Relaxed structures from a DFT study of Si on As's site at the As core of the 30° Shockley partial in GaAs (F-43m)

They can include metastable forms and reference structures, such as a clean host or a free molecule. Learned potentials proposed many of the starting structures, and made any amorphous part.

The defect in the dipole's cell (As287Ga288Si, charge -3), relaxed in r2SCAN:
576
Lattice="21.4436 -19.6645 0.9696 20.3312 19.6645 -0.8532 0 0 16.0337" pbc="T T T"
As 12.492 9.403 -0.358
Ga 28.729 10.238 -0.285
As 17.193 6.128 -0.184
As 24.152 6.125 -0.152
Ga 19.51 6.94 -0.151
Ga 26.458 6.945 -0.204
As 19.488 9.394 -0.162
As 26.43 9.393 -0.208
Ga 14.825 10.212 -0.232
Ga 21.805 10.212 -0.155
As 14.851 12.674 -0.204
Ga 17.247 3.671 -0.121
Ga 24.215 3.674 -0.099
As 21.809 12.664 -0.118
Ga 17.183 13.486 -0.13
Ga 24.124 13.489 -0.145
As 24.151 15.937 -0.066
Ga 15.194 0.391 0.044
As 17.242 15.941 -0.044
Ga 19.574 16.775 -0.015
As 12.956 -0.461 0.107
Ga 26.857 -2.858 0.238
Ga 12.974 -2.915 0.276
As 29.293 -6.936 0.406
As 31.64 -3.583 0.396
Ga 10.742 -6.295 0.456
Ga 31.621 -6.067 0.497
As 10.751 -3.904 0.451
As 8.399 -7.001 0.599
Ga 6.126 -2.883 0.728
Ga 33.997 -2.805 0.862
As 6.155 -0.422 0.919
Ga 3.92 0.42 0.99
As 41.186 -0.425 1.102
Ga 38.911 0.413 1.162
As 4.228 2.873 1.225
As 34.157 -0.362 1.279
Ga 6.606 3.653 1.319
As 6.643 6.125 1.398
Ga 34.489 3.75 1.508
As 34.528 6.19 1.537
Ga 8.989 6.916 1.567
Ga 11.326 10.25 1.62
As 9.577 -0.636 1.741
As 11.423 2.779 1.686
As 32.187 2.998 1.676
As 13.686 6.118 1.721
Ga 29.909 7.002 1.672
As 29.896 9.435 1.693
Ga 13.729 3.65 1.795
As 27.622 6.137 1.791
Ga 16.009 6.937 1.805
As 15.998 9.398 1.785
As 22.966 9.394 1.844
Ga 18.322 10.211 1.839
Ga 25.277 10.216 1.806
As 25.275 12.662 1.839
As 18.437 2.856 1.906
As 25.38 2.857 1.911
Ga 20.742 3.672 1.917
Ga 27.676 3.683 1.851
As 20.682 6.126 1.861
Ga 22.992 6.943 1.853
As 18.337 12.667 1.876
Ga 20.659 13.488 1.896
As 30.038 -0.406 1.955
Ga 25.515 0.404 2.011
As 20.702 15.941 1.979
Ga 23.022 16.775 1.961
As 16.325 -0.424 2.077
As 23.218 -0.42 2.05
Ga 11.763 0.343 2.071
Ga 18.599 0.404 2.053
As 18.725 -16.788 2.213
Ga 21.043 -15.961 2.186
As 21.043 -3.686 2.19
Ga 16.415 -2.876 2.201
Ga 23.353 -2.872 2.193
As 21.108 -13.503 2.257
Ga 16.501 -12.668 2.313
Ga 23.434 -12.689 2.274
As 16.504 -10.22 2.334
As 23.452 -10.23 2.297
Ga 18.814 -9.406 2.292
Ga 25.78 -9.422 2.348
As 18.791 -6.954 2.272
As 25.768 -6.961 2.314
Ga 14.168 -6.163 2.334
Ga 21.101 -6.14 2.259
As 14.135 -3.718 2.278
As 28.049 -3.678 2.287
Ga 30.369 -2.819 2.322
Ga 11.893 -9.465 2.448
Ga 28.092 -6.136 2.383
Ga 9.596 -3.002 2.41
Ga 32.165 0.658 2.377
As 30.449 -10.264 2.49
As 11.889 -7.043 2.454
As 32.79 -6.934 2.537
Ga 7.251 -6.171 2.622
As 7.268 -3.737 2.687
Ga 35.131 -6.15 2.759
As 35.185 -3.692 2.845
Ga 37.542 -2.89 2.941
Ga 7.527 0.321 2.875
As 2.78 -0.426 2.969
Ga 0.518 0.417 3.032
As 37.777 -0.436 3.153
Ga 35.499 0.367 3.249
As 7.815 2.778 3.308
As 35.614 2.856 3.463
Ga 10.186 3.555 3.631
As 10.167 6.056 3.598
Ga 33.382 6.997 3.564
As 12.493 9.403 3.65
Ga 31.082 3.854 3.691
As 31.051 6.267 3.681
Ga 12.489 6.922 3.699
Ga 28.74 10.241 3.718
As 14.937 2.847 3.84
As 28.839 2.866 3.843
As 17.193 6.127 3.824
Ga 26.464 6.957 3.801
As 19.491 9.395 3.845
As 26.436 9.404 3.799
Ga 14.823 10.218 3.777
As 14.845 12.683 3.807
As 21.915 2.855 3.934
Ga 17.247 3.67 3.889
Ga 24.214 3.675 3.909
As 24.159 6.128 3.856
Ga 19.51 6.94 3.858
Ga 21.808 10.215 3.852
As 21.818 12.668 3.887
Ga 17.178 13.488 3.884
Ga 24.134 13.496 3.859
As 24.176 15.944 3.93
Ga 15.123 0.394 4.044
Ga 22.053 0.402 4.046
Ga 28.909 0.385 3.981
As 17.231 15.944 3.978
Ga 19.564 16.775 4.001
As 12.855 -0.44 4.132
As 19.762 -0.416 4.07
As 26.625 -0.42 4.059
As 22.183 -16.786 4.182
Ga 17.577 -15.964 4.236
Ga 24.526 -15.965 4.204
As 17.576 -3.688 4.215
As 24.53 -3.693 4.223
Ga 19.873 -2.868 4.185
As 17.641 -13.505 4.301
As 24.59 -13.505 4.28
Ga 19.955 -12.686 4.271
As 19.968 -10.228 4.295
Ga 15.35 -9.405 4.35
Ga 22.286 -9.414 4.297
As 15.328 -6.96 4.337
As 22.267 -6.958 4.274
Ga 17.629 -6.138 4.278
Ga 24.587 -6.147 4.301
Ga 12.952 -2.894 4.263
Ga 26.845 -2.865 4.255
Ga 26.933 -12.71 4.362
As 13.051 -10.236 4.442
As 26.955 -10.239 4.367
As 29.297 -6.937 4.413
Ga 10.718 -6.191 4.441
As 10.69 -3.766 4.444
As 31.655 -3.583 4.401
Ga 29.287 -9.416 4.468
Ga 31.626 -6.068 4.503
As 8.403 -6.987 4.602
Ga 6.157 -2.864 4.729
Ga 34.035 -2.845 4.857
As 6.289 -0.416 4.896
Ga 4.017 0.399 4.943
Ga 32.249 0.653 4.861
As 41.142 -0.425 5.141
Ga 38.86 0.412 5.21
As 4.248 2.859 5.222
As 34.369 -0.431 5.278
Ga 6.633 3.606 5.317
As 6.657 6.094 5.394
Ga 34.51 3.755 5.487
As 34.537 6.193 5.546
As 32.226 2.978 5.64
Ga 8.994 6.906 5.568
Ga 11.326 10.248 5.627
As 9.435 -0.581 5.702
As 11.418 2.775 5.712
As 13.685 6.117 5.731
Ga 29.904 7.021 5.711
As 29.893 9.454 5.715
Ga 13.72 3.649 5.809
Ga 27.668 3.692 5.829
As 27.618 6.147 5.8
Ga 16.007 6.937 5.812
As 16 9.398 5.791
Ga 18.325 10.21 5.846
Ga 25.277 10.219 5.814
As 25.275 12.665 5.847
As 30.238 -0.349 5.95
As 18.433 2.857 5.916
As 25.374 2.86 5.92
Ga 20.74 3.671 5.927
As 20.682 6.125 5.869
Ga 22.993 6.943 5.859
As 22.966 9.395 5.852
As 18.344 12.666 5.881
Ga 20.667 13.489 5.901
Ga 25.479 0.406 6.049
As 20.72 15.943 5.98
Ga 23.044 16.78 5.958
As 16.289 -0.417 6.073
As 23.192 -0.422 6.077
Ga 11.607 0.318 6.119
Ga 18.576 0.404 6.052
As 18.715 -16.788 6.226
Ga 21.037 -15.962 6.197
As 21.038 -3.687 6.206
Ga 16.395 -2.868 6.206
Ga 23.347 -2.873 6.206
As 21.106 -13.504 6.268
Ga 16.507 -12.663 6.32
Ga 23.432 -12.687 6.283
As 16.506 -10.215 6.347
As 23.455 -10.227 6.305
Ga 18.814 -9.403 6.304
As 18.788 -6.952 6.287
As 25.777 -6.953 6.32
Ga 14.155 -6.14 6.34
Ga 21.098 -6.139 6.271
As 14.107 -3.694 6.281
As 28.073 -3.66 6.291
Ga 30.397 -2.783 6.321
Ga 25.784 -9.416 6.355
As 11.864 -6.987 6.443
Ga 28.104 -6.123 6.388
As 30.451 -10.271 6.495
Ga 11.88 -9.421 6.45
As 32.787 -6.936 6.548
Ga 9.547 -2.861 6.463
Ga 7.249 -6.162 6.629
As 7.261 -3.732 6.702
Ga 35.127 -6.149 6.779
As 35.171 -3.689 6.881
As 2.843 -0.421 6.938
Ga 37.524 -2.88 6.962
Ga 7.612 0.312 7.007
Ga 0.571 0.414 7.015
As 37.696 -0.419 7.208
Ga 35.406 0.444 7.337
As 7.809 2.79 7.346
As 35.598 2.901 7.483
Ga 10.174 3.571 7.642
As 10.168 6.067 7.609
Ga 33.374 7.001 7.568
Ga 31.083 3.737 7.676
As 31.071 6.188 7.678
Ga 12.489 6.927 7.708
As 12.495 9.406 7.658
Ga 28.731 10.261 7.728
As 28.812 2.89 7.84
As 17.191 6.128 7.833
Ga 26.459 6.954 7.812
As 26.434 9.405 7.808
Ga 14.827 10.214 7.785
As 14.854 12.676 7.813
Ga 28.996 0.445 7.913
As 14.931 2.848 7.851
As 21.912 2.854 7.945
Ga 17.24 3.671 7.899
Ga 24.214 3.677 7.919
As 24.154 6.13 7.866
Ga 19.509 6.94 7.866
As 19.491 9.396 7.855
Ga 21.808 10.215 7.861
As 21.817 12.669 7.897
Ga 17.187 13.487 7.887
Ga 24.132 13.497 7.867
As 24.169 15.946 7.943
As 26.697 -0.408 8.034
As 17.25 15.942 7.974
Ga 19.585 16.775 8.003
As 12.829 -0.427 8.146
As 19.724 -0.416 8.084
Ga 15.099 0.393 8.056
Ga 22.02 0.4 8.064
As 22.197 -16.788 8.183
Ga 24.539 -15.969 8.199
As 17.555 -3.682 8.225
As 24.54 -3.686 8.227
Ga 19.856 -2.868 8.194
Ga 17.58 -15.959 8.251
As 17.642 -13.501 8.311
As 24.596 -13.508 8.282
Ga 19.956 -12.685 8.28
As 19.973 -10.228 8.303
Ga 22.29 -9.412 8.305
As 15.31 -6.951 8.346
As 22.274 -6.956 8.281
Ga 17.614 -6.134 8.287
Ga 24.593 -6.142 8.306
Ga 12.932 -2.875 8.283
Ga 26.858 -2.857 8.255
Ga 26.94 -12.718 8.353
As 13.033 -10.218 8.445
As 26.957 -10.244 8.367
Ga 15.339 -9.399 8.358
As 29.294 -6.94 8.421
As 31.64 -3.585 8.413
Ga 29.288 -9.418 8.472
Ga 10.708 -6.161 8.453
Ga 31.622 -6.069 8.513
As 10.668 -3.739 8.457
As 8.398 -6.973 8.612
Ga 6.15 -2.871 8.746
Ga 33.997 -2.807 8.88
As 6.26 -0.417 8.939
Ga 3.997 0.408 8.96
As 41.203 -0.426 9.129
Ga 38.924 0.411 9.185
As 4.244 2.867 9.231
As 34.156 -0.364 9.298
Ga 6.621 3.644 9.321
As 6.65 6.12 9.404
Ga 34.489 3.75 9.523
As 34.529 6.19 9.551
Ga 8.993 6.918 9.576
Ga 11.328 10.251 9.636
As 11.41 2.784 9.722
As 32.188 2.999 9.692
As 13.683 6.12 9.741
Ga 29.91 7.014 9.687
As 29.892 9.45 9.707
As 9.429 -0.563 9.818
Ga 13.712 3.652 9.819
As 27.623 6.144 9.807
Ga 16.006 6.938 9.822
As 15.999 9.399 9.802
Ga 25.274 10.218 9.823
As 18.425 2.855 9.925
As 25.381 2.86 9.927
Ga 20.734 3.668 9.936
Ga 27.677 3.688 9.867
As 20.678 6.123 9.879
Ga 22.989 6.942 9.87
As 22.964 9.393 9.861
Ga 18.324 10.213 9.856
As 18.343 12.67 9.893
As 25.271 12.663 9.856
Ga 20.666 13.492 9.911
As 30.039 -0.406 9.971
Ga 25.516 0.406 10.026
As 20.72 15.946 9.996
Ga 23.046 16.781 9.975
As 16.24 -0.412 10.106
As 23.218 -0.42 10.064
Ga 18.539 0.401 10.073
As 18.731 -16.79 10.229
Ga 21.049 -15.964 10.2
As 21.042 -3.686 10.205
Ga 16.377 -2.863 10.222
Ga 23.352 -2.872 10.209
Ga 11.606 0.333 10.15
As 21.113 -13.506 10.273
Ga 16.502 -12.666 10.328
Ga 23.438 -12.691 10.288
As 16.505 -10.217 10.348
As 23.455 -10.232 10.311
Ga 18.814 -9.404 10.308
As 18.79 -6.953 10.287
As 25.77 -6.962 10.326
Ga 21.1 -6.139 10.274
As 14.085 -3.683 10.302
As 28.051 -3.679 10.302
Ga 30.37 -2.82 10.338
Ga 25.782 -9.422 10.357
Ga 14.142 -6.13 10.354
Ga 28.094 -6.137 10.397
Ga 32.165 0.659 10.393
As 30.451 -10.263 10.504
Ga 11.87 -9.396 10.461
As 11.841 -6.953 10.468
Ga 9.537 -2.86 10.49
As 32.792 -6.934 10.554
Ga 7.245 -6.17 10.642
As 7.259 -3.742 10.713
Ga 35.133 -6.15 10.776
As 35.188 -3.691 10.862
Ga 37.546 -2.891 10.957
As 2.855 -0.418 10.974
Ga 0.57 0.412 11.045
Ga 7.56 0.365 10.987
As 37.78 -0.437 11.17
Ga 35.501 0.366 11.265
As 7.787 2.825 11.35
As 35.616 2.854 11.476
Ga 10.164 3.58 11.648
As 10.163 6.074 11.619
Ga 33.378 7.007 11.568
Ga 31.083 3.856 11.706
As 31.05 6.27 11.694
Ga 12.488 6.927 11.719
As 12.494 9.407 11.668
Ga 28.739 10.24 11.737
As 17.186 6.122 11.843
Ga 26.463 6.957 11.818
As 26.434 9.405 11.816
Ga 14.824 10.22 11.794
As 14.847 12.684 11.824
As 14.92 2.845 11.862
As 21.913 2.853 11.949
As 28.84 2.867 11.858
Ga 17.235 3.663 11.91
Ga 24.214 3.673 11.925
As 24.158 6.127 11.872
Ga 19.505 6.937 11.875
As 19.489 9.393 11.862
Ga 21.806 10.214 11.87
As 21.818 12.668 11.905
Ga 17.181 13.49 11.9
Ga 24.134 13.495 11.879
Ga 28.911 0.385 11.995
As 17.236 15.946 11.994
As 24.178 15.947 11.958
Ga 19.57 16.776 12.014
As 19.753 -0.418 12.068
As 26.628 -0.42 12.072
Ga 15.033 0.391 12.104
Ga 22.047 0.401 12.053
As 22.193 -16.787 12.195
Ga 24.534 -15.968 12.209
As 17.567 -3.688 12.22
As 24.532 -3.695 12.236
Ga 19.866 -2.87 12.195
As 12.731 -0.423 12.231
Ga 17.581 -15.965 12.25
As 17.644 -13.506 12.315
As 24.594 -13.506 12.293
Ga 19.958 -12.688 12.284
As 19.971 -10.23 12.308
Ga 22.288 -9.415 12.311
As 15.321 -6.956 12.34
As 22.269 -6.96 12.287
Ga 17.623 -6.137 12.288
Ga 24.589 -6.149 12.315
Ga 12.912 -2.869 12.313
Ga 26.847 -2.866 12.27
Ga 26.933 -12.699 12.362
As 13.044 -10.223 12.434
As 26.955 -10.231 12.377
Ga 15.347 -9.401 12.359
As 29.298 -6.935 12.429
As 31.656 -3.582 12.418
Ga 29.289 -9.413 12.482
Ga 10.681 -6.124 12.493
Ga 31.627 -6.067 12.519
As 10.626 -3.68 12.524
As 8.391 -6.988 12.625
Ga 6.171 -2.894 12.766
Ga 34.036 -2.844 12.872
As 6.328 -0.434 12.945
Ga 32.248 0.655 12.876
Ga 4.051 0.41 12.985
As 41.16 -0.423 13.144
Ga 38.873 0.412 13.219
As 4.246 2.873 13.241
As 34.367 -0.43 13.293
Ga 6.606 3.676 13.329
As 6.646 6.142 13.41
Ga 34.51 3.755 13.497
As 34.537 6.194 13.548
Ga 8.992 6.923 13.587
Ga 11.327 10.253 13.645
As 11.387 2.773 13.728
As 32.225 2.979 13.654
Ga 29.904 7.015 13.727
As 29.892 9.446 13.731
Ga 13.701 3.64 13.828
Ga 27.668 3.689 13.845
As 13.677 6.111 13.752
As 27.618 6.143 13.816
Ga 16.002 6.933 13.831
As 15.997 9.395 13.808
Ga 25.27 10.206 13.833
As 18.434 2.853 13.93
As 25.374 2.858 13.935
Ga 20.74 3.668 13.943
As 20.68 6.122 13.885
Ga 22.99 6.938 13.875
As 22.96 9.388 13.869
Ga 18.322 10.208 13.863
As 25.262 12.649 13.871
As 18.342 12.665 13.898
Ga 20.665 13.489 13.918
As 30.238 -0.348 13.966
As 20.715 15.943 13.999
Ga 23.037 16.78 13.981
As 16.307 -0.425 14.071
As 23.194 -0.424 14.083
Ga 18.588 0.401 14.055
Ga 25.48 0.404 14.06
As 18.719 -16.788 14.241
Ga 21.042 -15.963 14.211
As 21.04 -3.689 14.213
Ga 16.4 -2.877 14.219
Ga 23.348 -2.875 14.218
As 21.109 -13.505 14.283
Ga 16.508 -12.665 14.331
Ga 23.435 -12.688 14.297
As 23.455 -10.227 14.32
Ga 18.815 -9.405 14.315
As 18.79 -6.955 14.294
As 25.777 -6.953 14.336
Ga 21.099 -6.141 14.283
As 14.115 -3.71 14.288
As 28.073 -3.659 14.307
Ga 30.398 -2.782 14.337
Ga 11.502 0.328 14.273
As 16.507 -10.218 14.354
Ga 25.784 -9.416 14.37
As 11.87 -7.011 14.439
Ga 14.16 -6.154 14.352
Ga 28.104 -6.123 14.405
As 30.451 -10.259 14.514
Ga 11.883 -9.439 14.451
As 32.788 -6.932 14.565
Ga 9.541 -2.919 14.632
Ga 7.235 -6.194 14.655
As 7.25 -3.773 14.743
Ga 35.128 -6.147 14.795
As 35.171 -3.687 14.897
Ga 37.523 -2.878 14.976
As 2.843 -0.418 14.961
Ga 0.568 0.415 15.028
Ga 7.414 0.377 15.022
As 37.695 -0.417 15.215
Si 9.519 -0.623 15.292
Ga 35.405 0.447 15.348
As 7.748 2.835 15.348
As 35.597 2.905 15.496
Ga 10.142 3.575 15.648
As 10.156 6.069 15.63
Ga 33.379 6.985 15.576
Ga 31.083 3.733 15.692
As 31.071 6.182 15.693
Ga 12.483 6.923 15.726
Ga 28.993 0.443 15.93
As 14.941 2.84 15.863
As 28.81 2.887 15.857
As 21.915 2.851 15.96
As 19.745 -0.419 16.086
As 26.694 -0.409 16.05
Ga 22.034 0.398 16.073
As 22.192 -16.787 16.203
Ga 24.531 -15.967 16.221
As 17.571 -3.692 16.231
As 24.539 -3.687 16.243
Ga 19.868 -2.871 16.205
Ga 17.58 -15.958 16.265
As 17.64 -13.5 16.326
As 24.592 -13.505 16.301
Ga 19.955 -12.684 16.295
As 19.971 -10.227 16.318
Ga 22.289 -9.412 16.321
As 22.272 -6.956 16.296
Ga 17.624 -6.143 16.298
Ga 24.592 -6.144 16.323
Ga 26.932 -12.705 16.38
As 13.04 -10.241 16.446
As 26.954 -10.235 16.39
Ga 15.344 -9.414 16.369
As 15.323 -6.968 16.352
Ga 29.286 -9.414 16.492
